Relaxed structures: P-62m CaAgP(0001) on P-3m1 CaZn2P2(0001)

2 cells of CaAgP(0001) on 6 of CaZn2P2(0001), with [11-20] along [1-100]; the film is strained by −1.0% and −1.0% in the plane and +0.8% along its normal. The learned potential PET-MAD placed the film on the substrate, for up to three pairs of terminations. DFT then relaxed up to 6 Å on each side of the interface, with the rest of the substrate held and the rest of the film rigid, and the same atoms of each slab alone.

The interface (36 Ag, 60 Ca, 84 P and 48 Zn atoms), relaxed in r2SCAN+rVV10:
228
Lattice="0 6.9347 0 -12.0112 0 0 0 0 67.2" pbc="T T F"
Zn -10.011 1.157 7.568
Zn -6.007 1.157 7.568
Zn -2.003 1.157 7.568
Zn -8.009 4.624 7.568
Zn -4.005 4.624 7.568
Zn -0.001 4.624 7.568
P -8.01 2.312 7.924
P -4.006 2.312 7.924
P -0.003 2.312 7.924
P -10.012 5.779 7.924
P -6.008 5.779 7.924
P -2.005 5.779 7.924
Ca -8.008 0 9.836
Ca -4.005 0 9.836
Ca -0.001 0 9.836
Ca -10.01 3.467 9.836
Ca -6.006 3.467 9.836
Ca -2.003 3.467 9.836
P -10.01 1.155 11.607
P -6.006 1.155 11.607
P -2.002 1.155 11.607
P -8.008 4.622 11.607
P -4.004 4.622 11.607
P 0 4.622 11.607
Zn -8.007 2.312 12.303
Zn -4.004 2.312 12.303
Zn 0 2.312 12.303
Zn -10.009 5.779 12.303
Zn -6.006 5.779 12.303
Zn -2.002 5.779 12.303
Zn -10.009 1.156 14.111
Zn -6.006 1.156 14.111
Zn -2.002 1.156 14.111
Zn -8.007 4.623 14.111
Zn -4.004 4.623 14.111
Zn 0 4.623 14.111
P -8.007 2.312 14.816
P -4.004 2.312 14.816
P 0 2.312 14.816
P -10.009 5.779 14.816
P -6.006 5.779 14.816
P -2.002 5.779 14.816
Ca -8.007 0 16.602
Ca -4.004 0 16.602
Ca 0 0 16.602
Ca -10.009 3.467 16.602
Ca -6.006 3.467 16.602
Ca -2.002 3.467 16.602
P -10.009 1.156 18.389
P -6.006 1.156 18.389
P -2.002 1.156 18.389
P -8.007 4.623 18.389
P -4.004 4.623 18.389
P 0 4.623 18.389
Zn -8.007 2.312 19.093
Zn -4.004 2.312 19.093
Zn 0 2.312 19.093
Zn -10.009 5.779 19.093
Zn -6.006 5.779 19.093
Zn -2.002 5.779 19.093
Zn -10.009 1.156 20.901
Zn -6.006 1.156 20.901
Zn -2.002 1.156 20.901
Zn -8.007 4.623 20.901
Zn -4.004 4.623 20.901
Zn 0 4.623 20.901
P -8.007 2.312 21.606
P -4.004 2.312 21.606
P 0 2.312 21.606
P -10.009 5.779 21.606
P -6.006 5.779 21.606
P -2.002 5.779 21.606
Ca -8.007 0 23.392
Ca -4.004 0 23.392
Ca 0 0 23.392
Ca -10.009 3.467 23.392
Ca -6.006 3.467 23.392
Ca -2.002 3.467 23.392
P -10.009 1.156 25.179
P -6.006 1.156 25.179
P -2.002 1.156 25.179
P -8.007 4.623 25.179
P -4.004 4.623 25.179
P 0 4.623 25.179
Zn -8.007 2.312 25.884
Zn -4.004 2.312 25.884
Zn 0 2.312 25.884
Zn -10.009 5.779 25.884
Zn -6.006 5.779 25.884
Zn -2.002 5.779 25.884
Zn -10.009 1.156 27.691
Zn -6.006 1.156 27.691
Zn -2.002 1.156 27.691
Zn -8.007 4.623 27.691
Zn -4.004 4.623 27.691
Zn 0 4.623 27.691
P -8.009 2.295 28.401
P -4.004 2.309 28.398
P 0.001 2.309 28.399
P -10.008 5.779 28.395
P -6.008 5.779 28.395
P -2.002 5.789 28.39
Ca -6.037 3.467 30.145
Ca -9.984 3.47 30.152
Ca -2 3.535 30.157
Ca -8.013 6.888 30.213
Ca -4.004 6.915 30.184
Ca 0.001 6.916 30.191
P -8.011 4.529 32.045
P -11.977 4.658 32.022
P -4.04 4.65 32.004
P -10.001 1.081 32.146
P -6.021 1.08 32.136
P -2.002 1.25 32.06
Zn -11.935 2.385 32.327
Zn -4.084 2.377 32.313
Zn -8.01 2.256 32.597
Zn -6.091 5.634 32.647
Zn -9.922 5.636 32.685
Zn -2.009 5.819 32.67
Ca -2.022 3.212 34.55
Ca -11.645 0.304 34.59
Ca -4.421 0.308 34.598
P -2.028 5.904 34.951
P -9.946 5.887 36.313
P -6.116 5.891 36.33
P -11.982 2.428 36.404
P -4.078 2.428 36.406
Ag -8.031 4.205 36.407
Ag -9.522 1.528 36.517
Ag -6.542 1.531 36.52
Ag -3.766 4.929 36.469
Ag -0.288 4.932 36.471
Ag -2.024 0.845 36.608
P -8.033 2.434 38.435
Ca -11.551 0.379 38.515
Ca -4.511 0.379 38.518
Ca -2.026 3.088 38.532
Ca -10.476 3.867 38.508
Ca -5.588 3.867 38.508
Ca -8.032 6.485 38.477
P -2.025 5.912 38.553
Ag -2.025 0.706 40.602
Ag -9.531 1.566 40.6
Ag -6.534 1.568 40.603
P -4.027 2.435 40.602
P -0.023 2.432 40.602
Ag -8.03 4.173 40.602
Ag -3.525 5.033 40.6
Ag -0.529 5.035 40.603
P -10.033 5.902 40.602
P -6.029 5.899 40.602
Ca -11.533 0.401 42.704
Ca -4.528 0.406 42.706
P -8.03 2.435 42.706
Ca -2.02 3.025 42.706
Ca -10.533 3.873 42.706
Ca -5.528 3.869 42.704
P -2.024 5.903 42.706
Ca -8.026 6.492 42.706
Ag -2.025 0.706 44.808
Ag -9.531 1.566 44.807
Ag -6.534 1.568 44.809
P -4.027 2.435 44.809
P -0.023 2.432 44.808
Ag -8.03 4.173 44.808
Ag -3.525 5.033 44.807
Ag -0.529 5.035 44.809
P -10.033 5.902 44.809
P -6.029 5.899 44.808
Ca -11.533 0.401 46.91
Ca -4.528 0.406 46.912
P -8.03 2.435 46.912
Ca -2.02 3.025 46.913
Ca -10.533 3.873 46.912
Ca -5.528 3.869 46.91
P -2.024 5.903 46.912
Ca -8.026 6.492 46.913
Ag -2.025 0.706 49.014
Ag -9.531 1.566 49.013
Ag -6.534 1.568 49.016
P -4.027 2.435 49.015
P -0.023 2.432 49.014
Ag -8.03 4.173 49.014
Ag -3.525 5.033 49.013
Ag -0.529 5.035 49.016
P -10.033 5.902 49.015
P -6.029 5.899 49.014
Ca -11.533 0.401 51.117
Ca -4.528 0.406 51.118
P -8.03 2.435 51.118
Ca -2.02 3.025 51.119
Ca -10.533 3.873 51.118
Ca -5.528 3.869 51.117
P -2.024 5.903 51.118
Ca -8.026 6.492 51.119
Ag -2.025 0.706 53.221
Ag -9.531 1.566 53.22
Ag -6.534 1.568 53.222
P -4.027 2.435 53.222
P -0.023 2.432 53.221
Ag -8.03 4.173 53.221
Ag -3.525 5.033 53.22
Ag -0.529 5.035 53.222
P -10.033 5.902 53.222
P -6.029 5.899 53.221
Ca -11.542 0.431 55.324
Ca -4.521 0.43 55.325
P -8.03 2.403 55.303
Ca -2.026 3.038 55.295
Ca -10.501 3.85 55.292
Ca -5.561 3.852 55.294
Ca -8.033 6.466 55.326
P -2.025 5.952 55.386
Ag -3.528 5.024 57.252
Ag -0.52 5.022 57.252
Ag -2.023 0.809 57.376
Ag -9.578 1.544 57.375
Ag -6.48 1.545 57.382
P -4 2.434 57.362
P -0.048 2.437 57.361
Ag -8.029 4.138 57.405
P -10.064 5.893 57.477
P -5.997 5.893 57.479
Ca -10.565 3.703 59.269
Ca -5.497 3.707 59.267
Ca -8.032 6.666 59.281
P -8.029 2.542 59.612

The strained slab of P-62m CaAgP(0001) alone (36 Ag, 36 Ca and 36 P atoms), relaxed in r2SCAN+rVV10:
108
Lattice="0 6.9347 0 -12.0112 0 0 0 0 38.4" pbc="T T F"
P -2.031 6.013 6.531
Ca -11.518 0.243 6.846
Ca -4.556 0.241 6.846
Ca -2.033 3.2 6.82
P -4.052 2.42 8.625
P -0.012 2.421 8.625
Ag -2.032 0.668 8.704
Ag -3.583 5.009 8.732
Ag -0.478 5.009 8.726
P -10.012 5.912 8.742
P -6.062 5.911 8.743
Ag -8.038 4.276 8.773
Ag -9.552 1.554 8.874
Ag -6.523 1.553 8.874
P -8.038 2.476 10.734
Ca -11.583 0.381 10.806
Ca -4.492 0.382 10.808
Ca -2.032 3.011 10.768
Ca -10.529 3.895 10.774
Ca -5.547 3.894 10.772
P -2.032 5.87 10.815
Ca -8.037 6.511 10.813
Ag -2.031 0.705 12.889
Ag -9.537 1.564 12.888
Ag -6.541 1.566 12.89
P -4.034 2.434 12.89
P -0.03 2.431 12.889
Ag -8.037 4.172 12.889
Ag -3.531 5.032 12.888
Ag -0.535 5.033 12.89
P -10.04 5.901 12.89
P -6.035 5.898 12.889
Ca -11.54 0.4 14.991
Ca -4.534 0.404 14.993
P -8.036 2.434 14.993
Ca -2.026 3.023 14.994
Ca -10.54 3.872 14.993
Ca -5.534 3.867 14.991
P -2.03 5.901 14.993
Ca -8.032 6.49 14.994
Ag -2.031 0.705 17.095
Ag -9.537 1.564 17.094
Ag -6.541 1.566 17.097
P -4.034 2.434 17.096
P -0.03 2.431 17.096
Ag -8.037 4.172 17.095
Ag -3.531 5.032 17.094
Ag -0.535 5.033 17.097
P -10.04 5.901 17.096
P -6.035 5.898 17.096
Ca -11.54 0.4 19.198
Ca -4.534 0.404 19.2
P -8.036 2.434 19.2
Ca -2.026 3.023 19.2
Ca -10.54 3.872 19.2
Ca -5.534 3.867 19.198
P -2.03 5.901 19.2
Ca -8.032 6.49 19.2
Ag -2.031 0.705 21.302
Ag -9.537 1.564 21.301
Ag -6.541 1.566 21.303
P -4.034 2.434 21.303
P -0.03 2.431 21.302
Ag -8.037 4.172 21.302
Ag -3.531 5.032 21.301
Ag -0.535 5.033 21.303
P -10.04 5.901 21.303
P -6.035 5.898 21.302
Ca -11.54 0.4 23.404
Ca -4.534 0.404 23.406
P -8.036 2.434 23.406
Ca -2.026 3.023 23.407
Ca -10.54 3.872 23.406
Ca -5.534 3.867 23.404
P -2.03 5.901 23.406
Ca -8.032 6.49 23.407
Ag -2.031 0.705 25.508
Ag -9.537 1.564 25.507
Ag -6.541 1.566 25.51
P -4.034 2.434 25.509
P -0.03 2.431 25.509
Ag -8.037 4.172 25.508
Ag -3.531 5.032 25.507
Ag -0.535 5.033 25.51
P -10.04 5.901 25.509
P -6.035 5.898 25.509
Ca -11.548 0.429 27.612
Ca -4.527 0.428 27.613
P -8.036 2.401 27.59
Ca -2.033 3.036 27.582
Ca -10.507 3.849 27.579
Ca -5.568 3.851 27.582
Ca -8.039 6.465 27.613
P -2.031 5.95 27.674
Ag -3.534 5.023 29.539
Ag -0.526 5.021 29.539
P -4.006 2.432 29.65
P -0.055 2.435 29.648
Ag -2.03 0.808 29.663
Ag -9.585 1.542 29.663
Ag -6.487 1.543 29.669
Ag -8.036 4.136 29.693
P -10.071 5.891 29.764
P -6.003 5.892 29.766
Ca -10.571 3.701 31.557
Ca -5.503 3.705 31.555
Ca -8.039 6.665 31.568
P -8.036 2.541 31.9
